Relaxed structures from a DFT study of these cases:
- an O vacancy with added H near the interface of amorphous HfO2 on amorphous In3GaZn2O8
- an O vacancy near the interface of amorphous HfO2 on amorphous In3GaZn2O8

They can include metastable forms and reference structures, such as a clean host or a free molecule. Learned potentials proposed many of the starting structures, and made any amorphous part.

A periodic cell (Ga10HHf40In30O159Zn20, charge +3), relaxed in r2SCAN:
260
Lattice="11 0 0 0 11 0 0 0 26.6804" pbc="T T T"
O 4.313 5.754 0.339
In 1.708 9.262 0.272
O 5.072 10.998 0.508
O 3.458 8.268 0.737
Ga 0.816 4.085 0.751
O 10.489 5.395 0.907
In 9.613 1.829 0.955
Zn 5.061 1.865 1.076
O 0.388 7.787 1.129
O 6.983 5.29 1.429
Zn 6.884 7.381 1.433
O 7.406 9.662 1.489
O 8.833 7.335 1.583
In 9.6 9.382 1.796
O 0.555 2.612 1.907
O 0.683 10.22 1.907
In 1.865 0.964 1.988
O 1.922 5.044 1.998
In 4.855 9.503 1.969
In 3.644 6.505 2.136
Zn 7.206 0.407 2.316
In 8.861 5.256 2.337
O 3.558 2.164 2.407
Zn 5.896 4.104 2.447
Ga 0.715 6.453 2.407
O 9.22 0.402 2.473
O 6.397 2.256 2.525
O 9.125 3.195 2.778
O 5.378 7.603 2.776
O 3.122 10.421 2.928
Zn 3.007 3.794 3.293
O 2.093 7.331 3.311
O 4.587 5.009 3.483
O 5.775 10.69 3.566
O 10.496 5.891 3.669
In 1.535 9.251 3.688
Zn 4.253 0.875 3.803
O 10.257 9.076 3.898
Zn 7.726 2.442 3.965
In 10.972 3.406 3.982
O 0.686 1.285 4.237
O 7.881 5.602 4.256
In 9.948 0.128 4.484
In 5.778 6.55 4.669
In 9.239 7.359 4.674
O 1.848 3.893 4.814
O 8.002 0.673 4.929
O 7.286 8.065 4.916
In 6.649 9.918 5.332
O 3.516 1.364 5.475
O 7.041 3.086 5.693
O 9.774 3.631 5.67
O 3.842 6.885 5.67
O 1.878 9.325 5.747
Ga 8.082 4.644 5.877
In 1.549 1.185 6.178
In 2.623 5.233 6.203
O 6.322 5.496 6.402
O 4.764 9.7 6.36
O 10.67 0.049 6.492
Ga 3.37 8.454 6.488
O 9.922 7.902 6.567
Ga 4.272 0.416 6.86
In 7.651 1.411 6.912
Zn 5.499 3.576 6.882
Zn 0.321 9.175 6.908
O 7.503 10.338 7.228
O 5.595 1.535 7.445
O 3.827 4.215 7.525
O 8.812 5.298 7.5
O 1.025 5.485 7.471
In 10.571 3.95 7.662
O 2.766 0.323 7.902
O 0.846 2.229 7.915
Ga 9.201 7.03 7.966
O 9.045 2.269 8.14
Zn 6.445 6.033 8.205
O 2.871 8.073 8.238
In 10.358 0.576 8.531
O 7.596 7.557 8.821
O 0.505 9.747 8.808
O 6.349 4.049 8.851
Zn 1.541 6.693 8.914
In 7.074 9.7 9.127
Zn 2.203 1.896 9.269
O 10.485 6.974 9.323
Zn 5.427 1.247 9.413
In 2.656 9.776 9.452
In 4.335 4.455 9.562
O 4.996 10.28 9.696
O 7.278 1.037 9.822
In 7.999 3.258 9.802
O 10.043 4.152 9.816
O 9.104 9.943 9.817
O 4.018 2.414 9.866
O 5.352 6.441 9.882
O 2.696 5.7 10.24
Ga 10.597 8.759 10.21
O 10.477 1.127 10.522
O 2.364 0.389 10.739
O 1.428 8.138 10.694
Ga 9.829 5.788 10.776
In 7.093 7.075 10.995
O 1.697 2.966 11.159
O 8.016 5.17 11.221
In 3.875 7.181 11.161
In 8.62 0.433 11.295
O 9.203 7.521 11.347
O 6.835 9.22 11.391
In 10.647 2.967 11.575
Ga 5.209 10.152 11.627
Zn 0.816 0.331 11.827
O 8.517 2.533 11.826
O 3.667 9.097 11.836
In 3.517 1.951 11.877
O 4.107 4.118 12.034
In 2.066 4.804 12.086
O 10.789 9.658 12.128
O 5.43 0.992 12.233
O 10.909 5.148 12.196
O 5.628 6.749 12.636
In 1.557 8.386 12.754
Zn 8.043 4.097 12.923
O 10.913 1.476 13.132
In 9.427 8.463 13.127
Ga 5.09 5.059 13.235
O 2.75 6.579 13.159
O 2.667 1.013 13.569
O 8.217 0.072 13.754
O 6.335 3.775 13.761
O 5.325 10.078 13.764
O 10.994 7.367 13.852
O 1.324 3.881 13.987
Zn 5.959 8.2 13.951
H 7.988 10.178 14.11
Hf 6.171 0.858 14.171
O 7.871 8.185 14.338
Zn 3.427 10.373 14.321
O 9.193 4.574 14.394
Hf 0.044 5.467 14.416
Zn 9.867 0.707 14.683
Hf 1.244 1.987 14.695
O 2.315 8.768 14.675
O 4.416 5.289 14.982
O 4.933 1.935 15.24
Hf 3.187 6.998 15.347
O 0.523 10.905 15.36
O 10.383 2.357 15.615
Zn 8.322 6.781 15.612
O 4.946 8.038 15.615
Hf 5.765 3.907 15.79
O 1.553 5.883 15.857
O 6.484 10.85 16.044
O 7.485 2.516 16.067
O 10.009 5.954 16.227
O 2.417 2.333 16.325
O 7.035 5.364 16.306
O 3.217 10.69 16.262
Hf 9.186 3.825 16.406
Hf 1.409 9.72 16.694
Hf 4.181 1.249 17.036
O 7.605 7.928 17.077
Hf 5.818 9.019 17.171
O 2.515 7.87 17.253
O 10.797 8.334 17.337
Hf 7.676 0.925 17.435
O 4.703 3.443 17.392
O 0.062 4.096 17.531
O 9.384 10.723 17.53
Hf 0.639 6.458 17.658
Hf 1.913 3.371 17.95
O 9.169 2.117 18.22
O 8.54 4.614 18.161
Hf 7.065 6.069 18.338
Hf 9.025 8.84 18.317
O 5.907 1.319 18.364
O 5.301 7.482 18.372
O 4.502 10.028 18.441
O 1.278 10.741 18.419
O 7.204 10.05 18.579
O 2.136 5.222 18.706
O 3.309 1.994 18.761
O 0.827 2.177 19.131
Hf 10.448 0.599 19.192
Hf 9.986 3.708 19.437
O 5.925 4.933 19.36
O 10.639 5.891 19.449
Hf 3.594 8.194 19.389
Hf 5.214 3.106 19.512
O 8.331 7.212 19.47
O 1.462 7.756 19.698
O 9.995 9.559 19.925
Hf 5.858 10.734 20.097
Hf 2.452 0.734 20.161
O 6.802 2.523 20.515
Hf 1.482 5.819 20.647
O 3.593 6.617 20.63
O 9.771 1.962 20.665
O 8.642 4.545 20.685
O 2.676 9.753 20.71
O 4.477 1.076 20.756
O 5.019 9.062 20.87
O 0.581 0.22 20.981
O 0.416 4.036 21.03
O 4.22 3.74 21.153
Hf 9.259 6.368 21.153
Hf 0.668 9.105 21.189
O 7.282 10.691 21.431
O 2.236 1.967 21.756
O 0.072 7.019 21.837
Hf 7.486 3.532 22.041
Hf 0.228 2.172 22.112
O 8.004 7.63 22.09
Hf 4.361 5.542 22.239
O 6.373 5.225 22.401
O 2.225 5.679 22.526
Hf 3.864 9.156 22.618
Hf 4.121 2.189 22.684
Hf 8.175 9.542 22.693
O 1.927 8.596 22.804
O 10.195 9.421 22.77
O 4.158 0.055 23.117
O 8.826 5.353 23.053
O 6.173 2.382 23.245
O 8.927 2.613 23.254
O 4.773 7.399 23.256
O 4.011 4.091 23.634
O 0.563 0.7 23.713
O 0.43 3.284 23.818
Hf 7.237 6.598 23.82
Hf 1.336 6.896 23.853
O 7.25 8.652 24.28
O 8.605 10.925 24.255
O 3.203 1.861 24.572
Hf 9.714 4.226 24.556
Hf 7.515 1.7 24.673
Hf 10.494 10.259 24.696
O 6.117 0.2 24.912
O 10.912 5.929 24.894
O 3.72 9.21 24.854
O 5.735 5.822 25.01
O 2.785 6.325 25.051
O 0.574 8.517 25.238
Hf 4.11 0.132 25.272
Hf 1.155 1.909 25.27
O 8.006 3.526 25.442
O 8.401 6.25 25.48
Hf 3.839 4.325 25.615
Hf 4.467 7.399 25.624
Hf 7.258 9.909 26.101
O 10.836 0.567 26.198
O 10.569 3.125 26.193
O 9.268 9.153 26.218
O 2.142 3.522 26.283
Zn 6.739 4.684 26.304
O 5.273 3.16 26.365
Hf 10.01 7.122 26.362
O 2.373 0.321 26.51
O 7.917 0.98 26.629
O 6.027 8.299 26.577

A periodic cell (Ga10HHf40In30O159Zn20, charge +3), relaxed in r2SCAN:
260
Lattice="11 0 0 0 11 0 0 0 26.6804" pbc="T T T"
O 4.317 5.746 0.346
In 1.71 9.261 0.28
O 5.056 0.008 0.523
O 3.462 8.267 0.742
Ga 0.827 4.085 0.752
O 10.501 5.398 0.919
In 9.621 1.833 0.951
Zn 5.039 1.875 1.083
O 0.388 7.793 1.136
O 6.981 5.3 1.435
Zn 6.889 7.391 1.436
O 7.411 9.657 1.488
O 8.838 7.339 1.591
In 9.607 9.385 1.8
O 0.553 2.618 1.91
O 0.692 10.22 1.924
In 1.863 0.968 2.007
O 1.922 5.038 2.02
In 4.852 9.512 1.978
In 3.644 6.508 2.135
Zn 7.207 0.424 2.273
In 8.86 5.271 2.342
O 3.552 2.175 2.431
Zn 5.883 4.12 2.447
Ga 0.716 6.456 2.411
O 9.224 0.408 2.468
O 6.394 2.273 2.514
O 9.127 3.213 2.784
O 5.377 7.613 2.78
O 3.127 10.427 2.955
Zn 3.004 3.803 3.326
O 2.097 7.331 3.318
O 4.582 5.023 3.498
O 5.788 10.71 3.561
O 10.5 5.901 3.68
In 1.542 9.249 3.71
Zn 4.262 0.883 3.817
O 10.259 9.096 3.911
Zn 7.715 2.46 3.951
In 10.968 3.445 3.98
O 0.695 1.322 4.228
O 7.882 5.64 4.26
In 9.963 0.157 4.479
In 5.772 6.583 4.672
In 9.236 7.385 4.684
O 8.017 0.715 4.921
O 1.848 3.884 4.866
O 7.28 8.095 4.938
In 6.66 9.96 5.33
O 3.546 1.383 5.497
O 7.038 3.124 5.684
O 9.784 3.693 5.681
O 3.848 6.916 5.703
O 1.868 9.313 5.77
Ga 8.079 4.682 5.878
In 1.57 1.301 6.161
In 2.62 5.274 6.225
O 6.308 5.525 6.401
O 4.781 9.724 6.393
O 10.706 0.117 6.489
Ga 3.372 8.486 6.521
O 9.896 7.951 6.58
Ga 4.271 0.434 6.902
In 7.673 1.469 6.898
Zn 5.498 3.602 6.885
Zn 0.297 9.226 6.919
O 7.584 10.391 7.197
O 5.615 1.551 7.457
O 3.815 4.218 7.529
O 8.788 5.352 7.505
O 1.024 5.576 7.486
In 10.586 4.036 7.664
O 2.744 0.345 7.917
O 0.883 2.313 7.917
Ga 9.157 7.087 7.976
O 9.067 2.342 8.121
Zn 6.409 6.097 8.188
O 2.853 8.113 8.272
In 10.405 0.686 8.511
O 6.348 4.095 8.843
O 7.558 7.635 8.846
O 0.396 9.785 8.844
Zn 1.491 6.748 8.972
In 7.113 9.804 9.085
Zn 2.242 1.932 9.28
Zn 5.485 1.321 9.439
O 10.4 7.039 9.355
In 2.533 9.788 9.464
In 4.329 4.479 9.56
O 5.09 10.314 9.681
O 7.329 1.115 9.836
In 8.033 3.351 9.77
O 10.085 4.246 9.803
O 4.051 2.442 9.899
O 5.344 6.466 9.865
O 9.004 9.974 10.014
O 2.688 5.713 10.251
Ga 10.502 8.801 10.3
O 10.532 1.181 10.497
O 2.41 0.423 10.739
O 1.333 8.118 10.694
Ga 9.84 5.882 10.817
In 7.093 7.03 10.998
O 1.732 3.001 11.158
O 8.052 5.213 11.203
In 3.86 7.189 11.151
In 8.681 0.604 11.367
In 10.688 3.044 11.534
O 9.169 7.622 11.468
O 6.639 9.151 11.472
Ga 5.018 10.233 11.584
O 3.553 9.12 11.725
Zn 0.859 0.374 11.838
O 8.578 2.685 11.774
In 3.542 2.004 11.929
O 4.098 4.135 12.067
In 2.068 4.828 12.119
O 10.924 5.222 12.21
H 7.238 9.404 12.185
O 10.845 9.706 12.192
O 5.406 0.952 12.257
O 5.547 6.769 12.588
In 1.502 8.371 12.773
Zn 8.076 4.16 12.932
O 10.899 1.531 13.086
O 2.719 6.595 13.181
Ga 5.069 5.098 13.26
In 9.399 8.664 13.283
O 8.235 0.019 13.453
O 2.617 1.016 13.56
O 6.374 3.9 13.749
O 5.248 9.961 13.741
O 10.934 7.434 13.921
O 1.276 3.889 14
Zn 5.918 8.111 14.015
Hf 6.297 0.59 14.171
O 7.803 7.845 14.171
Zn 3.379 10.397 14.335
O 9.217 4.571 14.423
Hf 0.034 5.517 14.439
Zn 9.791 0.667 14.532
Hf 1.171 1.989 14.698
O 2.316 8.76 14.688
O 4.409 5.28 15.006
O 5.075 1.828 15.204
O 0.468 10.864 15.311
Hf 3.18 6.986 15.375
O 10.316 2.266 15.597
Zn 8.313 6.675 15.585
O 4.934 8.011 15.667
Hf 5.802 3.837 15.751
O 1.548 5.874 15.874
O 6.631 10.707 16.014
O 7.517 2.494 16.105
O 2.416 2.333 16.289
O 7.051 5.286 16.333
O 10.021 5.933 16.268
O 3.192 10.694 16.271
Hf 9.201 3.792 16.416
Hf 1.377 9.709 16.665
Hf 4.178 1.267 16.977
O 7.64 7.869 17.064
Hf 5.858 8.956 17.204
O 2.516 7.851 17.269
O 10.812 8.314 17.341
Hf 7.713 0.885 17.431
O 4.7 3.407 17.353
O 0.069 4.023 17.519
O 9.408 10.675 17.558
Hf 0.652 6.448 17.678
Hf 1.922 3.341 17.946
O 8.564 4.56 18.183
O 5.905 1.258 18.312
O 9.184 2.06 18.253
Hf 7.081 6.01 18.341
Hf 9.035 8.794 18.323
O 5.331 7.417 18.391
O 4.522 9.946 18.447
O 1.274 10.717 18.408
O 7.226 10.002 18.596
O 3.318 1.961 18.739
O 2.143 5.185 18.708
O 0.844 2.144 19.144
Hf 10.458 0.554 19.206
Hf 10.005 3.663 19.448
O 5.941 4.865 19.354
Hf 3.601 8.157 19.378
Hf 5.219 3.046 19.493
O 10.652 5.848 19.454
O 8.34 7.165 19.476
O 1.466 7.715 19.696
O 10.006 9.51 19.94
Hf 2.461 0.699 20.142
Hf 5.866 10.693 20.09
O 6.808 2.458 20.498
O 3.602 6.577 20.627
O 4.483 1.041 20.736
O 9.788 1.928 20.689
O 8.663 4.505 20.701
Hf 1.495 5.783 20.653
O 2.686 9.716 20.697
O 5.032 9.028 20.879
O 0.599 0.18 20.986
O 0.436 4.004 21.04
O 4.247 3.701 21.147
Hf 9.269 6.336 21.159
Hf 0.68 9.07 21.19
O 7.286 10.662 21.433
O 2.254 1.934 21.744
O 0.084 6.989 21.842
Hf 7.481 3.487 22.021
Hf 0.255 2.142 22.112
O 8.015 7.608 22.09
Hf 4.376 5.511 22.231
O 6.387 5.194 22.398
O 2.238 5.655 22.533
Hf 3.877 9.132 22.616
Hf 4.127 2.159 22.679
Hf 8.187 9.52 22.692
O 1.94 8.57 22.805
O 10.208 9.4 22.779
O 4.17 0.033 23.116
O 8.838 5.345 23.063
O 6.175 2.353 23.245
O 8.911 2.599 23.263
O 4.783 7.373 23.258
O 4.019 4.065 23.63
O 0.581 0.679 23.72
O 0.43 3.26 23.818
Hf 7.245 6.578 23.818
Hf 1.345 6.875 23.854
O 7.26 8.633 24.279
O 8.608 10.909 24.262
O 3.207 1.84 24.57
Hf 9.716 4.208 24.553
Hf 7.516 1.689 24.681
Hf 10.502 10.245 24.697
O 6.121 0.182 24.925
O 10.919 5.913 24.901
O 3.728 9.194 24.856
O 5.74 5.804 25.014
O 2.793 6.308 25.056
O 0.582 8.502 25.243
Hf 4.113 0.116 25.276
Hf 1.163 1.897 25.276
O 8.018 3.509 25.461
O 8.405 6.242 25.488
Hf 3.849 4.317 25.61
Hf 4.474 7.386 25.625
Hf 7.273 9.892 26.095
O 10.836 0.56 26.2
O 10.581 3.125 26.197
O 9.279 9.143 26.221
O 2.154 3.513 26.288
Zn 6.752 4.678 26.311
O 5.281 3.154 26.364
Hf 10.018 7.112 26.362
O 2.375 0.314 26.517
O 7.92 0.967 26.641
O 6.031 8.294 26.574

A periodic cell (Ga10HHf40In30O159Zn20, charge +3), relaxed in r2SCAN:
260
Lattice="11 0 0 0 11 0 0 0 26.6804" pbc="T T T"
O 4.324 5.729 0.349
In 1.713 9.242 0.284
O 5.062 10.99 0.523
O 3.466 8.25 0.746
Ga 0.826 4.069 0.759
O 10.499 5.383 0.924
In 9.621 1.817 0.954
Zn 5.047 1.861 1.073
O 0.391 7.774 1.145
O 6.982 5.28 1.442
Zn 6.889 7.371 1.438
O 7.405 9.643 1.494
O 8.839 7.325 1.603
In 9.604 9.374 1.798
O 0.556 2.6 1.919
O 0.687 10.208 1.922
In 1.868 0.952 1.987
O 1.926 5.032 2.012
In 4.859 9.495 1.981
In 3.644 6.494 2.136
Zn 7.199 0.402 2.287
In 8.863 5.253 2.344
O 3.553 2.163 2.415
Ga 0.717 6.438 2.423
O 9.215 0.396 2.476
O 6.39 2.257 2.513
Zn 5.878 4.107 2.455
O 9.129 3.196 2.793
O 5.38 7.595 2.786
O 3.123 10.41 2.94
Zn 2.997 3.786 3.314
O 2.097 7.319 3.328
O 4.578 5.009 3.507
O 5.782 10.692 3.579
O 10.5 5.876 3.69
In 1.54 9.24 3.708
Zn 4.253 0.87 3.8
Zn 7.714 2.441 3.941
O 10.257 9.078 3.905
In 10.958 3.411 4.001
O 0.671 1.299 4.255
O 7.888 5.63 4.265
In 9.951 0.128 4.484
In 5.764 6.576 4.682
In 9.23 7.373 4.674
O 1.835 3.891 4.841
O 8.003 0.681 4.93
O 7.276 8.085 4.961
In 6.648 9.943 5.366
O 3.479 1.364 5.457
O 7.024 3.123 5.657
O 9.757 3.6 5.713
O 3.835 6.905 5.715
O 1.854 9.321 5.775
Ga 8.079 4.665 5.874
In 1.521 1.237 6.198
In 2.606 5.255 6.211
O 6.316 5.52 6.408
O 4.749 9.706 6.373
O 10.645 0.087 6.515
Ga 3.347 8.47 6.533
O 9.903 7.934 6.566
Ga 4.235 0.42 6.833
In 7.67 1.477 6.862
Zn 5.49 3.628 6.873
Zn 0.293 9.211 6.939
O 7.476 10.419 7.284
O 5.587 1.567 7.36
O 3.807 4.229 7.532
O 8.808 5.312 7.495
O 1.01 5.537 7.473
In 10.57 3.998 7.686
O 2.752 0.354 7.918
O 0.819 2.273 7.933
Ga 9.195 7.043 7.959
Zn 6.399 6.084 8.207
O 8.936 2.258 8.262
O 2.835 8.114 8.291
In 10.321 0.615 8.556
O 7.601 7.565 8.825
O 6.335 4.1 8.851
Zn 1.489 6.732 8.943
O 0.434 9.777 8.854
In 7.074 9.637 9.142
Zn 5.339 1.254 9.242
Zn 2.182 1.954 9.303
O 10.46 7.048 9.321
In 2.582 9.804 9.505
In 4.315 4.498 9.57
O 5.074 10.35 9.636
In 8.016 3.45 9.846
O 10.065 4.276 9.815
O 4.031 2.455 9.88
O 5.326 6.479 9.867
O 9.018 10.146 9.858
O 7.076 1.354 10.262
O 2.661 5.731 10.257
Ga 10.505 8.834 10.282
O 10.571 1.235 10.508
O 2.392 0.463 10.733
Ga 9.85 5.934 10.811
O 1.324 8.172 10.766
H 6.523 1.437 11.091
In 7.054 7.101 11.058
In 3.815 7.228 11.137
O 1.735 3.028 11.17
O 8.048 5.281 11.241
O 9.209 7.686 11.366
O 6.769 9.176 11.357
In 8.82 0.567 11.463
In 10.701 3.086 11.563
Ga 5.184 10.143 11.572
O 3.6 9.176 11.659
O 8.623 2.704 11.827
Zn 0.878 0.398 11.86
In 3.562 1.984 11.906
O 4.1 4.132 12.063
In 2.074 4.844 12.139
O 10.71 9.798 12.141
O 5.464 0.948 12.244
O 10.925 5.275 12.207
O 5.461 6.788 12.587
In 1.383 8.392 12.822
Zn 8.097 4.197 12.957
O 10.902 1.537 13.107
O 2.636 6.619 13.217
In 9.206 8.74 13.184
Ga 5.063 5.104 13.256
O 8.288 0.032 13.53
O 2.634 1.048 13.558
O 6.384 3.927 13.743
O 5.245 9.97 13.734
O 10.784 7.518 13.916
O 1.251 3.931 14.004
Zn 5.905 8.132 13.988
O 7.751 7.727 14.109
Hf 6.324 0.562 14.189
Zn 3.372 10.41 14.315
O 9.241 4.592 14.438
Hf 0.019 5.596 14.433
Zn 9.827 0.668 14.607
Hf 1.182 2.032 14.695
O 2.292 8.782 14.683
O 4.4 5.282 15.003
O 5.107 1.825 15.198
O 0.514 10.9 15.332
Hf 3.181 6.996 15.359
O 10.345 2.287 15.625
Zn 8.318 6.686 15.583
Hf 5.818 3.843 15.746
O 4.927 8.029 15.658
O 1.53 5.921 15.867
O 6.65 10.695 16.023
O 7.536 2.502 16.112
O 2.434 2.358 16.287
O 7.057 5.29 16.34
O 10.021 5.955 16.285
O 3.223 10.698 16.266
Hf 9.221 3.813 16.421
Hf 1.399 9.721 16.673
Hf 4.185 1.286 16.966
O 7.645 7.881 17.055
Hf 5.856 8.955 17.201
O 2.53 7.863 17.272
Hf 7.721 0.895 17.44
O 4.725 3.414 17.351
O 10.826 8.332 17.351
O 0.077 4.038 17.532
O 9.416 10.683 17.554
Hf 0.659 6.466 17.689
Hf 1.925 3.346 17.955
O 8.571 4.56 18.191
O 5.904 1.255 18.308
O 9.189 2.058 18.271
Hf 7.085 6.01 18.343
Hf 9.039 8.8 18.32
O 5.339 7.409 18.387
O 1.292 10.724 18.418
O 4.528 9.931 18.461
O 7.234 10.005 18.601
O 3.326 1.967 18.739
O 2.153 5.19 18.71
O 0.847 2.146 19.148
Hf 10.465 0.555 19.212
O 5.954 4.864 19.367
Hf 3.608 8.15 19.377
Hf 5.23 3.045 19.492
Hf 10.012 3.663 19.455
O 10.658 5.849 19.464
O 8.348 7.168 19.473
O 1.47 7.712 19.696
O 10.013 9.513 19.94
Hf 2.472 0.693 20.139
Hf 5.872 10.683 20.093
O 6.818 2.45 20.496
O 3.606 6.573 20.633
O 4.49 1.035 20.736
O 9.797 1.925 20.699
O 8.671 4.503 20.71
Hf 1.5 5.781 20.659
O 2.693 9.709 20.701
O 5.041 9.019 20.886
O 0.61 0.178 20.99
O 0.448 4.001 21.043
O 4.257 3.694 21.15
Hf 9.273 6.336 21.16
Hf 0.686 9.068 21.193
O 7.288 10.657 21.44
O 2.263 1.929 21.743
O 0.088 6.986 21.848
Hf 7.485 3.478 22.023
Hf 0.267 2.137 22.114
O 8.015 7.603 22.093
Hf 4.381 5.503 22.233
O 6.393 5.186 22.404
O 2.244 5.649 22.538
Hf 3.882 9.122 22.617
Hf 4.133 2.151 22.68
Hf 8.189 9.514 22.697
O 1.943 8.564 22.809
O 10.21 9.395 22.781
O 4.173 0.023 23.118
O 8.846 5.343 23.07
O 6.179 2.345 23.247
O 8.91 2.594 23.271
O 4.787 7.362 23.264
O 4.021 4.056 23.632
O 0.584 0.67 23.723
O 0.433 3.252 23.824
Hf 7.25 6.569 23.822
Hf 1.348 6.867 23.857
O 7.264 8.624 24.286
O 8.611 10.901 24.268
O 3.209 1.83 24.572
Hf 9.717 4.2 24.559
Hf 7.517 1.682 24.685
Hf 10.505 10.236 24.7
O 6.123 0.172 24.926
O 10.924 5.903 24.907
O 3.733 9.182 24.858
O 5.745 5.793 25.016
O 2.795 6.297 25.062
O 0.583 8.492 25.248
Hf 4.116 0.104 25.274
Hf 1.165 1.888 25.277
O 8.023 3.498 25.472
O 8.408 6.23 25.496
Hf 3.849 4.303 25.612
Hf 4.479 7.372 25.625
Hf 7.271 9.882 26.098
O 10.839 0.551 26.204
O 10.584 3.113 26.203
O 9.28 9.132 26.229
O 2.157 3.498 26.295
Zn 6.751 4.666 26.316
O 5.286 3.138 26.355
Hf 10.022 7.099 26.368
O 2.377 0.298 26.516
O 7.92 0.954 26.645
O 6.033 8.279 26.579
